Relaxed structures from a DFT study of the reaction RhCl(CO)2* → Rh(CO)2* + Cl* on Rh(111) precovered with 9.9 O per nm²

They can include metastable forms and reference structures, such as a clean host or a free molecule. Learned potentials proposed many of the starting structures, and made any amorphous part.

A slab (O10Rh64), relaxed in rev-vdW-DF2 with the first 32 atoms held:
74
Lattice="10.7803 0 0 -5.3901 9.336 0 0 0 25" pbc="T T F"
Rh 0 1.556 6
Rh 2.695 1.556 6
Rh 5.39 1.556 6
Rh 8.085 1.556 6
Rh -1.347 3.89 6
Rh 1.347 3.89 6
Rh 4.043 3.89 6
Rh 6.738 3.89 6
Rh -2.695 6.224 6
Rh 0 6.224 6
Rh 2.695 6.224 6
Rh 5.39 6.224 6
Rh -4.043 8.558 6
Rh -1.348 8.558 6
Rh 1.348 8.558 6
Rh 4.043 8.558 6
Rh 1.347 0.778 8.2
Rh 4.043 0.778 8.2
Rh 6.738 0.778 8.2
Rh 9.433 0.778 8.2
Rh 0 3.112 8.2
Rh 2.695 3.112 8.2
Rh 5.39 3.112 8.2
Rh 8.085 3.112 8.2
Rh -1.347 5.446 8.2
Rh 1.347 5.446 8.2
Rh 4.043 5.446 8.2
Rh 6.738 5.446 8.2
Rh -2.695 7.78 8.2
Rh 0 7.78 8.2
Rh 2.695 7.78 8.2
Rh 5.39 7.78 8.2
Rh 8.083 0.005 10.331
Rh 2.699 0.007 10.358
Rh -1.337 2.335 10.377
Rh 1.362 2.336 10.39
Rh 4.033 2.326 10.367
Rh 6.733 2.333 10.376
Rh 0.009 4.665 10.359
Rh 2.698 4.665 10.417
Rh 5.37 4.662 10.356
Rh 8.087 4.66 10.37
Rh -4.04 7.01 10.368
Rh -1.343 6.999 10.387
Rh 1.333 6.997 10.365
Rh 4.043 6.987 10.369
Rh -5.384 9.334 10.373
Rh 0.005 9.327 10.381
Rh 8.09 1.567 12.514
Rh 4.033 8.571 12.539
Rh -0.07 1.491 12.624
Rh 5.459 1.506 12.643
Rh -1.399 3.849 12.617
Rh 6.756 3.874 12.61
Rh 5.341 6.229 12.569
Rh 0.006 6.264 12.65
Rh -1.276 8.538 12.635
Rh -4.108 8.552 12.618
Rh 1.384 8.591 12.576
Rh 4.059 3.907 12.672
Rh -2.733 6.216 12.666
Rh 2.758 6.272 12.662
Rh 1.325 3.882 12.815
Rh 2.699 1.523 12.903
O 5.479 3.068 13.845
O -1.351 5.412 13.823
O 6.617 5.458 13.831
O -2.704 7.803 13.807
O 1.175 0.679 13.916
O 4.215 0.675 13.919
O -0.145 3.014 13.87
O 2.766 3.188 13.947
O 1.379 5.565 13.876
O 2.732 7.92 13.867
